Relaxed surfaces of ZrSnO3 (R3m)

Miller indices refer to the conventional cell with roughly a = 5.9 Å, c = 7.3 Å. A slab's termination, or an adsorbate's site, needn't be the most stable one. Unless it was free, the lattice is the bulk crystal's, which may come from another functional.

A (10-11) slab (24 O, 8 Sn and 8 Zr atoms), relaxed in r2SCAN with the first 18 atoms held:
40
Lattice="4.1876 0 0 0.0163 8.3753 0 0 0 31.7505" pbc="T T F"
O 0.274 0.273 12.085
O 0.282 4.461 12.085
Zr 0.006 0.006 14.076
Zr 0.014 4.193 14.076
O 2.203 0.277 14.347
O 0.282 2.203 14.347
O 2.211 4.465 14.347
O 0.29 6.39 14.347
Sn 1.812 1.808 15.875
Sn 1.82 5.996 15.875
O 0.282 0.281 16.273
O 0.29 4.469 16.273
Zr 0.014 0.014 18.264
Zr 0.022 4.201 18.264
O 2.211 0.286 18.535
O 0.29 2.211 18.535
O 2.22 4.473 18.535
O 0.298 6.399 18.535
Sn 0.914 2.08 6.87
O 0.044 3.614 7.837
O 0.068 0.586 7.9
Zr 4.189 4.159 9.699
Zr 0.005 0.059 9.772
O 0.252 6.369 10.009
O 2.181 0.286 10.148
O 2.175 4.414 10.066
O 0.234 2.208 10.279
Sn 1.781 5.977 11.489
Sn 1.821 1.821 11.616
Sn 1.888 1.884 19.946
Sn 1.891 6.07 19.963
O 0.303 0.297 20.522
O 0.308 4.496 20.534
Zr 0.141 0.278 22.448
Zr 0.163 4.256 22.449
O 0.177 2.27 22.762
O 2.268 4.63 22.87
O 2.272 8.295 22.877
O 0.183 6.46 23.114
Sn 2.263 6.462 24.077

A (11-20) slab (15 O, 5 Sn and 5 Zr atoms), relaxed in r2SCAN:
25
Lattice="4.1876 0 0 0.0163 5.928 0 0 0 30.0291" pbc="T T F"
Sn 2.159 2.147 6.833
O 0.104 2.784 7.263
O 2.189 2.48 8.887
Zr 0.055 2.783 9.352
O 0.088 4.416 10.373
O 0.25 1.414 10.769
Zr 4.193 5.586 11.99
O 2.184 0.06 12.126
Sn 1.828 2.167 12.187
O 0.242 1.431 13.446
O 0.261 4.402 13.637
Zr 4.155 2.687 15.015
O 2.164 3.03 15.015
Sn 1.756 5.24 15.015
O 0.261 4.402 16.392
O 0.242 1.431 16.583
Sn 1.828 2.167 17.842
O 2.184 0.06 17.903
Zr 4.193 5.586 18.039
O 0.25 1.414 19.261
O 0.088 4.416 19.656
Zr 0.055 2.783 20.677
O 2.189 2.48 21.142
O 0.104 2.784 22.767
Sn 2.159 2.147 23.196

A (10-11) slab (24 O, 8 Sn and 8 Zr atoms), relaxed in r2SCAN with the first 20 atoms held:
40
Lattice="5.9164 0 0 0 5.928 0 0 0 29.7595" pbc="T T F"
Zr 2.958 2.96 11.688
Zr 0 5.924 11.688
O 1.36 1.744 11.959
O 4.556 1.744 11.959
O 1.598 4.708 11.959
O 4.318 4.708 11.959
Sn 0 2.548 13.487
Sn 2.958 5.512 13.487
O 0 0.386 13.884
O 2.958 3.35 13.884
Zr 0 0.008 15.875
Zr 2.958 2.972 15.875
O 1.36 1.755 16.147
O 4.556 1.755 16.147
O 1.598 4.719 16.147
O 4.318 4.719 16.147
Sn 0 2.56 17.674
Sn 2.958 5.524 17.674
O 0 0.398 18.072
O 2.958 3.362 18.072
Zr 2.956 2.87 7.62
Zr 0.002 5.834 7.62
O 1.356 1.67 7.666
O 4.553 1.664 7.67
O 1.603 4.634 7.666
O 4.322 4.628 7.67
Sn 5.914 2.535 9.226
Sn 2.961 5.499 9.226
O 0.002 0.359 9.63
O 2.957 3.323 9.63
O 4.146 4.972 19.95
Zr 0.005 0.061 20.1
O 4.837 2.066 20.091
Zr 2.952 2.926 20.065
O 1.439 4.528 20.438
O 1.813 1.301 20.514
Sn 3.07 5.548 21.651
O 3.448 3.464 22.034
O 5.014 0.431 22.071
Sn 5.391 2.554 22.18

A (21-31) slab (36 O, 12 Sn and 12 Zr atoms), relaxed in r2SCAN with the first 22 atoms held:
60
Lattice="8.3753 0 0 0.0245 9.3711 0 0 0 26.2278" pbc="T T F"
O 0.265 0.205 11.243
O 4.453 0.205 11.243
O 0.274 3.092 11.952
O 4.461 3.092 11.952
Zr 4.201 7.489 11.982
Zr 8.389 7.489 11.982
O 2.211 7.853 12.103
O 6.399 7.853 12.103
Sn 1.795 0.535 12.786
Sn 5.983 0.535 12.786
O 0.282 5.83 13.114
O 4.469 5.83 13.114
O 0.29 8.717 13.824
O 4.478 8.717 13.824
Zr 4.193 3.743 13.853
Zr 8.381 3.743 13.853
O 2.203 4.107 13.974
O 6.391 4.107 13.974
Sn 1.812 6.159 14.657
Sn 5.999 6.159 14.657
O 0.274 2.083 14.985
O 4.461 2.083 14.985
Sn 2.156 7.099 5.966
O 3.465 6.049 7
O 0.698 6.294 7.012
Sn 6.317 9.351 7.249
O 6.326 5.96 8.071
O 7.839 0.71 8.299
O 4.768 0.765 8.285
Zr 4.487 5.61 8.594
Zr 8.174 5.627 8.594
O 0.263 3.759 9.237
O 4.543 3.745 9.304
Zr 4.269 1.701 9.918
Zr 8.369 1.671 9.901
O 2.206 2.04 10.108
O 0.173 6.695 10.164
O 4.181 6.729 10.152
O 6.417 2.095 10.403
Sn 1.827 4.029 10.81
Sn 6.066 4.06 11.001
Zr 4.262 0.174 15.63
Zr 8.36 0.179 15.662
O 0.17 5.012 15.718
O 4.409 5.054 15.732
O 2.265 9.314 15.908
O 6.353 0.03 16.196
Sn 1.907 2.591 16.699
O 0.129 7.878 17.008
O 4.37 7.843 17.191
Zr 0.084 5.984 17.398
O 0.679 1.158 17.526
Zr 4.05 5.754 17.528
O 3.692 1.344 17.605
O 2.046 5.858 17.9
O 6.468 6.172 17.935
Sn 5.351 2.508 18.04
Sn 6.242 8.33 18.113
Sn 2.16 9.071 18.102
O 4.343 4.135 18.59

A (11-23) slab (18 O, 6 Sn and 6 Zr atoms), relaxed in r2SCAN with the first 12 atoms held:
30
Lattice="4.1876 0 0 -0.0082 9.3565 0 0 0 25.5608" pbc="T T F"
Sn 2.376 2.68 10.564
O 3.898 7.461 11.248
Zr 4.174 0.006 11.897
O 3.898 4.881 12.11
O 1.976 0.128 12.261
Sn 2.368 6.425 12.438
O 3.898 1.85 13.123
Zr 4.166 3.751 13.771
O 3.89 8.626 13.984
O 1.968 3.873 14.135
Sn 2.368 0.813 14.312
O 3.89 5.594 14.997
Sn 3.1 7.767 6.94
O 4.072 0.166 7.209
Zr 0.016 1.746 8.339
O 4.107 6.706 8.281
O 2.014 2.033 8.453
O 3.929 3.685 9.386
Zr 4.151 5.678 9.97
O 3.942 1.056 10.172
O 1.967 5.689 10.391
Zr -0.004 7.479 15.691
O 3.919 3.044 15.906
O 1.979 7.697 16.005
Sn 2.356 4.633 16.2
O 3.911 0.06 16.905
Zr 4.03 1.874 17.474
O 3.913 6.804 17.607
O 1.935 2.069 17.938
Sn 2.373 8.039 18.105
